Relaxed structures: amorphous SiO2/HfO2 with an oxide layer of 50% Nb and 50% Sr

Each slab has the added oxide between SiO2 below and HfO2 above. Learned potentials melted, quenched and relaxed it. DFT then relaxed only its middle, for up to 12 steps.

A slab (Hf24Nb4O110Si24Sr4), relaxed in r2SCAN:
166
Lattice="10.5 0 0 0 10.5 0 0 0 29" pbc="T T F"
O 4.412 6.795 5.027
O 7.144 5.593 5.128
O 6.762 8.245 5.167
O 9.366 8.758 5.175
O 7.743 0.365 5.361
O 1.712 7.989 5.357
Si 6.051 6.814 5.542
O 9.973 4.476 5.609
O 1.966 5.513 5.563
Si 2.872 6.86 5.748
Si 7.913 9.271 5.756
O 7.751 3.126 5.906
Si 8.308 4.665 5.932
O 5.55 1.588 6.037
Si 0.274 8.526 5.995
Si 7.18 1.645 6.236
Si 0.908 4.649 6.469
O 0.64 10.018 6.486
O 3.124 0.401 6.587
O 1.903 3.441 6.992
Si 4.538 0.977 7.155
O 5.881 6.712 7.154
O 10.245 7.582 7.195
O 8.402 5.485 7.329
O 3.268 7.054 7.325
O 7.734 9.245 7.404
Si 1.796 0.036 7.457
O 4.245 4.676 7.53
O 7.498 1.3 7.814
O 0.429 5.288 7.901
Si 4.544 6.226 7.912
Si 3.195 3.532 8.004
Si 9.655 6.299 7.98
O 5.365 10.351 8.005
O 4.045 2.17 8.113
O 1.057 1.199 8.352
Si 6.973 10.341 8.363
O 2.264 9.379 8.503
O 2.485 3.315 9.453
O 4.723 6.545 9.466
O 9.203 6.64 9.476
Si 1.689 1.897 9.751
O 7.247 10.212 9.916
Si 2.293 9.531 10.114
O 2.508 0.618 10.414
O 3.455 8.588 10.671
Si 4.623 7.492 10.77
O 9.897 4.556 10.934
Si 9.007 5.917 10.94
O 0.946 8.973 10.882
O 0.751 2.409 10.958
O 5.939 8.328 11.085
Si 6.777 9.693 11.381
O 1.974 4.878 11.526
O 7.562 5.689 11.502
Si 0.636 3.873 11.708
O 4.227 6.392 11.928
O 9.905 6.926 11.911
Si 0.576 7.978 12.087
O 8.176 9.177 12.101
O 6.092 0.343 12.269
Si 2.786 5.855 12.536
O 1.853 7.208 12.729
Sr 5.992 4.649 12.904
O 0.507 3.683 13.289
O 0.018 8.81 13.429
O 4.749 2.653 13.748
O 6.32 8.521 13.799
O 3.067 5.206 13.954
Nb 8.225 8.906 13.952
Hf 5.969 1.234 14.116
O 7.476 2.823 14.148
O 7.829 0.052 14.469
Sr 2.382 2.632 14.54
O 1.748 10.453 14.61
Sr 0.416 5.677 14.682
O 8.678 7.063 14.753
O 5.968 6.257 14.922
Si 0.722 9.237 14.851
O 4.528 0.162 15.124
Si 5.713 7.873 15.134
O 4.22 8.116 15.62
O 9.795 9.502 15.63
O 9.003 4.673 15.829
O 1.595 8.258 15.77
Nb 8.012 2.903 15.908
Nb 3.131 9.891 16.02
Nb 7.658 6.075 16.098
O 9.446 1.563 16.171
O 6.631 1.613 16.263
O 1.697 4.414 16.3
Sr 3.925 5.588 16.283
O 6.863 8.138 16.285
O 6.648 4.396 16.421
Si 9.464 0.092 16.822
O 2.525 1.069 16.79
O 8.195 10.193 17.74
O 8.121 6.382 17.904
O 3.022 9.26 17.868
O 5.686 6.352 17.98
O 0.153 10.364 17.961
O 7.932 2.955 18.122
O 0.104 2.93 18.238
O 5.372 2.86 18.231
Hf 1.269 4.731 18.176
O 0.178 6.503 18.178
O 5.59 9.927 18.171
O 2.717 6.146 18.338
Hf 6.651 1.191 18.384
Hf 1.54 1.498 18.529
Hf 6.59 8.121 18.455
Hf 6.547 4.6 18.625
Hf 1.81 7.84 18.714
O 2.56 3.311 18.883
O 8.239 8.27 19.643
O 3.018 0.975 19.737
Hf 9.38 6.464 19.721
Hf 9.287 2.984 19.754
Hf 4.16 9.735 19.785
Hf 9.403 9.998 19.764
O 8.185 1.136 19.852
Hf 4.212 2.777 19.854
O 8.145 4.764 19.906
O 0.183 4.723 20.144
O 0.206 8.246 20.107
O 5.514 1.148 20.183
O 0.248 1.166 20.194
O 5.383 4.456 20.217
O 5.607 8.319 20.174
O 2.834 8.356 20.229
O 4.314 2.936 21.883
O 9.568 2.934 21.858
O 4.313 6.435 21.881
O 9.566 6.433 21.858
O 4.313 9.934 21.882
O 9.566 9.933 21.858
O 1.596 2.927 22.068
O 6.841 2.937 22.066
O 1.595 6.429 22.065
O 6.84 6.434 22.067
O 1.595 9.93 22.068
O 6.838 9.935 22.069
Hf 0.481 1.179 22.346
Hf 0.481 4.679 22.343
Hf 0.48 8.18 22.344
Hf 5.725 1.185 22.363
Hf 5.725 4.684 22.364
Hf 5.725 8.183 22.364
Hf 8.318 2.934 23.446
Hf 8.318 6.433 23.446
Hf 8.317 9.933 23.446
Hf 3.061 2.928 23.465
Hf 3.06 6.429 23.463
Hf 3.061 9.928 23.465
O 4.356 1.182 23.838
O 9.608 1.183 23.814
O 4.356 4.682 23.84
O 9.611 4.68 23.814
O 4.356 8.18 23.839
O 9.61 8.184 23.813
O 1.912 1.178 23.886
O 7.17 1.187 23.881
O 1.913 4.679 23.881
O 7.171 4.685 23.882
O 1.913 8.178 23.882
O 7.171 8.183 23.88

A slab (Hf24Nb4O110Si24Sr4), relaxed in r2SCAN:
166
Lattice="10.5 0 0 0 10.5 0 0 0 29" pbc="T T F"
O 4.008 6.889 5.004
O 0.987 2.714 5.142
O 1.86 5.415 5.13
O 1.375 8.033 5.188
O 0.278 0.039 5.334
O 5.607 4.732 5.374
O 6.736 7.254 5.388
O 9.162 8.438 5.542
Si 2.464 6.873 5.6
O 5.872 1.86 5.725
Si 5.41 6.345 5.698
Si 0.933 4.253 5.763
Si 0.179 8.973 5.841
O 9.908 4.815 5.869
Si 1.073 1.298 5.993
O 6.916 9.828 5.987
O 2.594 0.757 6.214
Si 6.163 3.413 6.191
O 7.766 3.491 6.21
Si 7.649 8.38 6.179
Si 6.219 0.589 6.722
Si 8.824 4.387 7.009
O 2.664 7.051 7.22
O 1.383 4.031 7.293
O 5.21 6.527 7.296
O 4.829 0.07 7.418
O 0.377 8.959 7.439
O 0.527 1.597 7.523
Si 3.307 0.58 7.669
O 5.564 3.476 7.692
O 8.032 5.595 7.689
O 7.292 1.156 7.834
O 7.77 8.082 7.79
Si 3.836 6.4 8.147
O 9.531 3.603 8.249
O 3.392 2.081 8.292
Si 0.557 3.048 8.271
O 3.46 4.846 8.27
Si 4.21 3.451 8.556
O 2.446 10.055 8.632
Si 8.176 6.829 8.677
Si 1.113 9.162 8.854
O 9.612 6.934 9.344
Si 7.266 1.474 9.453
O 4.28 6.962 9.599
O 1.458 7.801 9.701
O 1.053 3.081 9.829
O 7.089 6.669 9.787
O 0.024 9.893 9.768
O 8.781 1.277 9.976
O 6.891 2.951 10.04
O 6.315 0.262 10.074
O 4.442 3.364 10.151
Si 5.66 6.777 10.46
Si 0.261 6.982 10.477
Si 9.476 0.061 10.753
O 0.635 5.46 10.835
Si 5.769 3.698 11.02
Si 0.96 3.932 11.234
O 5.68 5.34 11.214
O 5.803 8.23 11.201
Si 6.62 9.64 11.216
O 8.269 9.531 11.259
O 10.293 7.739 11.821
O 10.314 0.547 12.037
O 2.376 4.003 12.035
O 10.381 3.282 12.289
O 5.878 3.087 12.484
O 6.123 10.233 12.624
O 7.989 1.812 13.51
Nb 9.95 1.828 13.533
Si 3.01 4.098 13.517
Nb 10.372 8.737 13.497
Sr 3.491 0.079 13.637
O 1.557 9.227 13.579
O 4.407 4.9 13.743
O 3.499 2.571 13.993
Nb 7.174 0.19 14.204
O 9.377 10.314 14.219
O 0.95 1.78 14.505
Hf 5.563 3.109 14.475
O 5.592 1.132 14.685
O 2.021 4.564 14.715
O 10.231 7.504 14.794
O 7.118 9.02 14.988
O 9.326 2.777 15.422
O 3.629 8.631 15.407
Sr 10.24 5.193 15.73
Sr 3.947 6.26 15.719
O 2.654 0.653 15.993
Hf 2.556 2.69 16.043
O 4.385 3.688 16.133
O 7.801 0.677 16.151
O 6.818 3.199 16.201
Si 8.139 2.263 16.406
Nb 3.564 9.685 16.882
O 1.121 3.634 17.025
O 6.185 7.429 17.01
Hf 7.001 9.247 17.031
Sr 0.072 10.458 16.98
O 5.269 10.335 17.071
O 8.887 8.771 17.724
O 8.814 2.072 17.921
O 3.436 2.251 17.946
O 1.941 9.426 18.037
Hf 5.115 3.465 18.141
O 9.421 4.982 18.109
O 3.957 5.33 18.171
O 4.102 8.26 18.257
Hf 10.495 3.272 18.646
Hf 5.469 6.745 18.727
O 0.905 1.452 18.835
O 6.489 4.924 18.759
O 6.246 2.185 19.083
O 7.129 10.097 19.067
O 1.646 6.906 19.526
Hf 7.87 1.417 19.727
Hf 8.268 5.378 19.685
O 7.074 7.231 19.736
Hf 2.747 8.562 19.695
Hf 8.548 8.701 19.71
Hf 2.644 1.812 19.751
Hf 2.705 5.304 19.823
O 1.437 3.745 19.919
O 3.498 0.012 20.169
O 9.022 3.406 20.209
O 4.03 3.488 20.171
O 4.111 6.921 20.328
O 9.462 6.936 20.27
O 9.364 10.48 20.278
O 2.818 1.717 21.9
O 8.069 1.72 21.889
O 2.818 5.216 21.9
O 8.072 5.222 21.886
O 2.815 8.724 21.901
O 8.069 8.73 21.886
O 0.1 1.721 22.092
O 5.346 1.718 22.094
O 0.101 5.218 22.088
O 5.346 5.221 22.086
O 0.098 8.722 22.093
O 5.344 8.721 22.087
Hf 4.233 3.469 22.38
Hf 9.486 3.469 22.371
Hf 4.232 6.97 22.381
Hf 9.488 6.97 22.369
Hf 4.23 10.47 22.383
Hf 9.484 10.473 22.374
Hf 1.57 1.717 23.486
Hf 6.824 1.719 23.477
Hf 1.569 5.215 23.484
Hf 6.823 5.221 23.471
Hf 1.568 8.719 23.487
Hf 6.821 8.721 23.472
O 8.117 3.471 23.842
O 8.119 6.973 23.839
O 8.118 10.473 23.849
O 0.422 3.47 23.907
O 2.866 3.465 23.856
O 5.677 3.473 23.902
O 0.425 6.967 23.902
O 2.867 6.968 23.857
O 5.678 6.972 23.9
O 0.422 10.471 23.907
O 2.866 10.469 23.862
O 5.676 10.468 23.905

A slab (Hf24Nb4O110Si24Sr4), relaxed in r2SCAN:
166
Lattice="10.5 0 0 0 10.5 0 0 0 30" pbc="T T F"
O 7.545 0.778 5.472
O 10.329 0.141 5.588
O 1.851 8.677 5.7
O 4.796 1.503 5.816
O 2.401 5.958 5.918
O 2.276 0.732 5.966
O 6.737 3.185 5.984
Si 8.825 0.057 6.2
Si 6.364 1.635 6.229
O 4.416 7.71 6.201
O 8.548 8.969 6.195
Si 1.202 10.078 6.293
O 6.147 5.694 6.396
Si 2.773 7.508 6.353
O 2.776 3.269 6.476
Si 3.366 1.736 6.583
O 0.393 4.509 6.932
Si 2.027 4.667 6.885
Si 6.69 4.343 7.096
O 9.346 6.672 7.136
Si 5.548 6.995 7.157
Si 8.456 7.984 7.461
O 8.212 4.478 7.639
O 8.913 0.657 7.732
Si 9.656 5.201 7.747
O 6.854 7.806 7.669
O 6.475 1.238 7.811
O 0.888 9.844 7.884
O 2.497 7.604 7.953
O 3.584 1.217 8.098
O 5.593 3.934 8.238
O 2.55 5.073 8.374
O 4.798 6.534 8.517
Si 7.773 1.135 8.794
O 9.142 8.653 8.765
Si 3.217 6.475 8.863
Si 0.05 9.358 9.186
O 10.115 5.268 9.295
Si 3.908 1.175 9.674
O 8.293 2.401 9.698
O 7.236 0.005 9.835
Si 5.362 3.795 9.834
O 0.94 8.316 10.047
O 10.136 0.092 10.137
O 5.088 2.22 10.069
O 4.544 10.22 10.065
O 3.036 6.683 10.449
O 2.56 1.511 10.509
O 6.736 4.338 10.487
O 4.174 4.519 10.6
Si 0.02 4.929 10.814
Si 6.005 10.01 10.765
O 1.054 3.691 10.946
Si 7.938 3.402 10.95
O 6.256 8.537 11.318
O 9.113 4.406 11.496
Si 1.683 2.306 11.635
Si 3.847 5.793 11.585
Si 0.981 7.925 11.634
O 0.239 6.347 11.679
Si 10.073 0.031 11.759
O 5.961 0.452 12.107
O 5.229 6.394 12.119
O 0.522 1.276 12.175
O 8.604 0.25 12.35
O 7.49 2.605 12.263
O 10.421 9.032 12.262
O 2.265 8.067 12.517
Si 6.262 7.536 12.633
Si 7.307 1.085 12.734
O 2.974 5.359 12.828
O 7.747 6.915 12.812
O 2.527 2.653 12.94
Hf 9.249 5.842 13.549
O 0.221 4.479 13.781
Sr 3.54 9.379 13.915
O 5.734 8.214 14.015
Hf 2.06 4.2 14.152
O 7.116 1.041 14.313
O 8.012 4.746 14.643
O 9.995 7.119 14.883
O 4.31 0.665 15.601
O 2.241 5.84 15.6
Nb 6.045 1.147 15.83
O 1.916 3.05 15.828
O 2.031 8.697 15.876
Nb 1.034 7.18 16.025
O 9.013 2.453 16.222
Nb 7.934 4.052 16.366
Sr 6.59 7.799 16.415
O 6.278 2.843 16.504
Hf 0.315 3.009 16.9
O 9.718 4.835 16.852
O 6.666 10.334 16.945
O 6.768 5.452 17.003
Sr 2.805 0.135 17.753
O 0.765 6.774 17.834
O 0.678 1.489 18.122
Sr 3.07 5.425 18.079
O 5.166 6.862 18.398
O 1.003 4.061 18.597
O 8.115 4.057 18.659
O 4.984 4.182 18.748
O 0.992 9.404 18.713
O 4.856 9.567 18.734
O 8.267 1.317 18.84
O 8.168 6.585 18.765
O 8.32 9.27 18.758
Hf 9.876 5.441 18.926
Hf 6.639 0.013 19.067
Nb 6.425 5.514 19.052
Hf 9.939 0.158 19.157
O 3.036 1.849 19.63
O 2.925 7.03 19.84
O 6.173 1.683 20.112
Hf 4.623 8.133 20.149
Hf 1.32 2.814 20.203
Hf 8.205 2.783 20.246
Hf 1.348 8.187 20.238
Hf 4.593 2.964 20.277
O 10.158 6.924 20.292
Hf 8.297 7.958 20.306
O 10.12 1.661 20.526
O 6.422 6.849 20.51
O 9.87 4.201 20.626
O 6.561 4.21 20.713
O 6.586 9.38 20.723
O 2.899 4.123 20.758
O 2.989 9.372 20.776
O 9.92 9.424 20.786
O 1.224 3.002 22.38
O 4.725 3.002 22.378
O 8.227 3.004 22.376
O 1.217 8.253 22.373
O 4.726 8.252 22.373
O 8.236 8.254 22.373
O 1.224 0.281 22.567
O 4.725 0.277 22.569
O 8.227 0.28 22.564
O 1.222 5.528 22.569
O 4.723 5.527 22.57
O 8.224 5.53 22.565
Hf 2.971 4.413 22.863
Hf 6.475 4.414 22.86
Hf 9.972 4.411 22.86
Hf 2.972 9.666 22.856
Hf 6.477 9.665 22.855
Hf 9.975 9.661 22.858
Hf 1.224 1.746 23.962
Hf 4.725 1.749 23.959
Hf 8.227 1.747 23.958
Hf 1.221 7 23.957
Hf 4.724 6.999 23.956
Hf 8.226 6.999 23.956
O 2.974 3.042 24.335
O 6.476 3.041 24.331
O 9.97 3.039 24.334
O 2.97 8.293 24.324
O 6.477 8.292 24.325
O 9.975 8.291 24.336
O 2.974 0.6 24.384
O 6.476 0.6 24.383
O 9.975 0.596 24.385
O 9.972 5.848 24.385
O 2.973 5.853 24.385
O 6.475 5.852 24.383

A slab (Hf24Nb4O110Si24Sr4), relaxed in r2SCAN:
166
Lattice="10.5 0 0 0 10.5 0 0 0 29" pbc="T T F"
O 6.318 6.711 5.038
O 3.939 5.173 5.061
O 8.316 8.392 5.216
O 1.421 1.264 5.292
O 9.181 1.003 5.358
O 1.202 4.577 5.356
O 3.978 0.631 5.492
O 5.67 9.144 5.524
O 0.269 9.429 5.492
O 8.992 4.563 5.554
O 10.44 6.802 5.564
O 6.534 1.057 5.716
Si 5.37 5.598 5.729
Si 6.825 8.054 5.799
Si 0.126 0.5 5.875
O 6.305 4.277 5.886
Si 2.709 4.539 5.948
Si 9.786 8.22 5.922
Si 10.389 5.257 6.037
Si 5.329 0.082 6.167
Si 2.78 1.459 6.161
O 3.137 3.019 6.245
Si 7.97 1.132 6.439
Si 7.769 4.099 6.544
O 8.038 2.604 7.074
O 4.993 6.322 7.13
O 2.613 5.385 7.332
O 7.034 8.044 7.428
O 0.086 0.824 7.487
O 9.595 8.329 7.538
O 8.042 10.459 7.551
O 2.591 0.856 7.662
O 10.423 5.112 7.671
O 5.168 0.045 7.79
O 7.86 4.992 7.894
Si 8.206 8.943 8.116
Si 3.793 6.082 8.173
Si 1.27 0.757 8.588
O 5.362 2.608 8.816
Si 9.235 4.966 8.763
O 3.134 7.433 8.805
Si 5.271 0.983 9.063
O 1.526 9.747 9.152
O 4.328 5.083 9.351
O 9.046 6.236 9.733
O 8.542 8.773 9.69
O 9.105 3.708 9.79
Si 2.135 8.361 9.794
O 6.56 0.496 9.92
O 1.163 1.758 9.865
Si 5.134 3.81 9.907
O 0.696 7.559 9.922
O 3.992 0.772 10.022
Si 9.634 7.641 10.238
O 6.55 4.304 10.51
Si 8.022 3.716 11.036
O 4.198 3.17 11.127
O 2.839 8.533 11.196
Si 4.034 1.548 11.435
Si 6.865 0.856 11.471
Si 1.115 1.761 11.531
O 7.763 2.186 11.508
O 9.376 7.747 11.841
O 0.102 0.567 11.983
O 5.393 1.068 12.206
O 2.631 1.251 12.158
O 0.875 3.175 12.199
O 7.719 10.205 12.173
O 8.412 4.591 12.29
Sr 7.063 6.491 12.676
Sr 2.653 4.769 13.004
O 0.935 6.38 13.123
Si 10.2 7.352 13.255
Nb 9.319 10.33 13.262
Sr 2.609 9.027 13.422
O 4.935 5.497 13.604
O 0.144 8.903 13.695
Sr 9.927 4.066 14.087
O 8.985 6.808 14.144
O 9.349 1.314 14.316
O 8.231 9.573 14.672
O 3.327 7.099 15.005
O 6.683 6.875 15.14
O 1.829 3.714 15.239
Nb 5.103 5.962 15.393
O 3.676 9.613 15.814
Hf 8.314 7.98 15.968
O 6.271 0.573 16.135
Hf 8.189 0.828 16.129
O 8.724 3.126 16.079
O 5.361 4.365 16.28
Si 3.407 8.095 16.329
O 9.974 7.181 16.483
O 4.737 7.342 16.94
O 3.312 1.928 17.034
Nb 1.994 3.29 16.987
O 8.802 9.753 17.152
Hf 4.638 0.421 17.261
O 2.201 8.009 17.374
O 0.45 2.079 17.527
O 0.489 4.598 17.556
O 7.363 7.858 17.737
Nb 9.331 3.445 17.808
O 3.191 4.594 17.83
O 8.287 1.707 17.978
O 8.644 5.203 18.117
Hf 5.22 3.754 18.328
Hf 10.399 6.534 18.259
O 5.579 1.723 18.527
O 5.851 5.672 18.647
O 4.245 9.43 18.584
O 0.105 8.556 18.819
Hf 5.487 7.757 18.871
Hf 8.528 8.897 19.189
Hf 2.132 8.557 19.299
Hf 0.624 1.452 19.543
O 6.918 3.557 19.549
O 1.5 6.53 19.475
O 6.935 10.102 19.49
O 1.927 0.024 19.628
O 1.682 3.17 19.58
Hf 7.379 1.52 19.746
O 9.464 3.048 19.823
Hf 2.555 4.89 19.774
Hf 7.49 5.536 19.816
O 9.409 0.238 20.005
O 9.259 6.808 19.959
O 3.909 7.07 19.977
O 4.23 3.748 20.06
O 6.973 7.415 20.137
O 0.48 1.716 21.629
O 5.731 1.716 21.631
O 0.481 5.225 21.627
O 5.731 5.221 21.63
O 0.482 8.723 21.628
O 5.731 8.722 21.63
O 3.203 1.726 21.824
O 8.453 1.727 21.824
O 3.204 5.225 21.825
O 8.452 5.226 21.823
O 3.203 8.725 21.823
O 8.455 8.724 21.824
Hf 4.318 3.476 22.117
Hf 9.566 3.477 22.113
Hf 4.318 6.976 22.114
Hf 9.569 6.975 22.111
Hf 4.319 10.475 22.113
Hf 9.569 10.476 22.111
Hf 1.733 1.722 23.213
Hf 6.983 1.723 23.215
Hf 1.732 5.224 23.213
Hf 6.983 5.224 23.215
Hf 1.733 8.724 23.213
Hf 6.985 8.723 23.214
O 0.44 3.477 23.582
O 2.88 3.474 23.641
O 5.69 3.474 23.588
O 8.131 3.476 23.64
O 0.439 6.977 23.585
O 2.88 6.974 23.638
O 5.69 6.978 23.586
O 8.132 6.973 23.639
O 0.439 10.475 23.585
O 2.88 10.474 23.637
O 5.691 10.476 23.586
O 8.131 10.474 23.637

A slab (Hf24Nb4O110Si24Sr4), relaxed in r2SCAN:
166
Lattice="10.5 0 0 0 10.5 0 0 0 30" pbc="T T F"
O 1.486 5.811 5.414
O 1.448 0.438 5.707
O 2.027 2.975 5.67
O 0.643 8.482 5.77
O 9.312 0.175 6.088
O 3.98 1.221 6.085
Si 1.259 4.335 6.127
O 10.128 4.132 6.167
O 6.756 0.891 6.25
Si 1.515 7.2 6.323
O 5.111 9.277 6.331
Si 0.287 9.986 6.329
Si 2.407 1.551 6.403
O 3.102 7.544 6.537
Si 5.26 0.381 6.656
Si 8.188 0.898 7.062
Si 4.492 8.036 7.215
O 7.865 5.227 7.343
O 8.543 2.497 7.389
Si 9.067 4.085 7.422
O 5.612 6.841 7.41
O 1.867 4.511 7.63
O 0.76 6.857 7.729
O 2.063 1.444 8.034
O 0.387 9.993 7.953
Si 6.961 6.324 8.209
O 5.217 0.581 8.256
O 8.077 10.421 8.408
Si 0.943 5.465 8.55
O 7.754 7.709 8.642
O 10.018 4.666 8.673
O 4.125 8.691 8.671
Si 0.948 0.635 8.954
O 6.41 5.477 9.438
Si 7.737 9.155 9.38
Si 4.861 9.972 9.364
O 10.444 1.779 9.558
O 1.833 5.903 9.832
O 6.266 9.438 9.982
O 1.309 10.284 10.305
O 8.757 9.044 10.642
O 3.935 10.392 10.603
Si 10.137 2.398 11.045
Si 6.179 5.082 10.989
O 6.188 3.445 11.116
O 0.278 7.422 11.142
Si 1.783 6.81 11.161
O 8.561 2.352 11.345
O 0.44 3.788 11.282
O 2.921 7.964 11.468
O 7.654 5.501 11.659
O 4.975 5.795 11.681
Si 9.608 8.321 11.803
Si 1.01 0.013 11.884
Si 3.571 9.428 11.853
O 0.384 1.445 12.147
Si 7.124 2.596 12.123
O 6.354 1.189 12.441
O 1.93 5.778 12.405
O 10.443 9.494 12.594
Si 0.932 4.486 12.682
O 2.381 10.188 12.69
O 4.915 9.297 12.752
O 8.804 7.576 12.986
O 10.084 5.086 13.299
Nb 8.265 5.752 13.398
Si 5.659 0.141 13.501
O 7.463 3.458 13.469
O 1.796 3.519 13.643
Sr 4.382 6.503 13.77
O 6.614 5.848 14.3
O 7.003 10.018 14.274
O 4.57 0.68 14.491
O 4.535 4.024 14.899
Sr 0.589 9.427 15.185
Nb 2.719 3.995 15.302
O 8.61 5.039 15.309
Hf 6.87 3.946 15.433
O 2.262 5.713 15.505
O 6.816 1.875 15.628
Nb 7.796 0.287 15.801
O 9.649 1 15.951
O 8.847 9.019 16.031
O 0.45 3.298 16.092
O 1.716 0.766 16.376
O 4.457 7.103 16.498
Si 0.45 1.774 16.642
Sr 4.557 1.339 16.694
O 2.897 3.165 16.985
Hf 9.692 4.732 17.003
O 8.173 3.39 17.1
O 9.884 6.792 17.057
O 5.96 4.63 17.186
O 7.294 7.239 17.159
Si 8.77 7.945 17.236
O 6.794 10.288 17.284
O 0.857 8.989 17.48
Nb 5.673 6.432 17.593
Sr 1.995 6.87 17.853
O 0.592 1.814 18.314
O 0.768 4.743 18.437
Hf 1.763 10.33 18.476
O 8.698 8.76 18.704
O 3.254 8.985 18.717
O 3.448 5.02 18.806
O 3.222 1.447 18.906
Hf 2.24 3.399 18.946
O 8.786 5.014 18.878
O 8.626 1.514 18.983
Hf 7.52 3.372 19.066
O 6.097 1.769 19.204
Hf 7.381 10.474 19.253
O 5.352 7.03 19.395
O 6.215 4.459 20.03
O 0.609 6.959 20.042
O 0.543 10.273 20.103
Hf 10.109 5.19 20.341
O 5.732 10.003 20.258
Hf 4.514 1.37 20.429
Hf 10.063 1.634 20.399
Hf 4.512 5.2 20.449
Hf 9.855 8.427 20.443
Hf 4.266 8.578 20.361
O 0.772 3.276 20.513
O 3.575 3.28 20.787
O 8.665 3.263 20.849
O 8.577 10.264 20.916
O 8.745 6.81 20.959
O 3.376 6.859 20.99
O 3.308 10.322 20.987
O 9.822 1.566 22.547
O 4.575 1.556 22.559
O 4.579 5.059 22.557
O 9.824 5.063 22.551
O 4.579 8.551 22.562
O 9.826 8.56 22.552
O 2.048 1.551 22.743
O 2.049 5.051 22.745
O 7.295 1.566 22.751
O 7.297 5.068 22.756
O 2.053 8.55 22.75
O 7.297 8.563 22.754
Hf 3.165 3.303 23.037
Hf 8.41 3.316 23.036
Hf 3.167 6.799 23.04
Hf 8.412 6.815 23.04
Hf 3.165 10.302 23.042
Hf 8.41 10.315 23.034
Hf 0.575 1.554 24.131
Hf 5.826 1.561 24.145
Hf 0.576 5.052 24.135
Hf 5.826 5.061 24.147
Hf 0.577 8.552 24.136
Hf 5.828 8.559 24.149
O 4.532 3.311 24.514
O 9.782 3.311 24.507
O 4.529 6.803 24.522
O 9.78 6.81 24.513
O 4.529 10.308 24.52
O 9.779 10.315 24.505
O 1.724 3.3 24.558
O 6.975 3.313 24.567
O 1.721 6.799 24.559
O 6.974 6.815 24.573
O 1.72 10.301 24.559
O 6.972 10.313 24.564
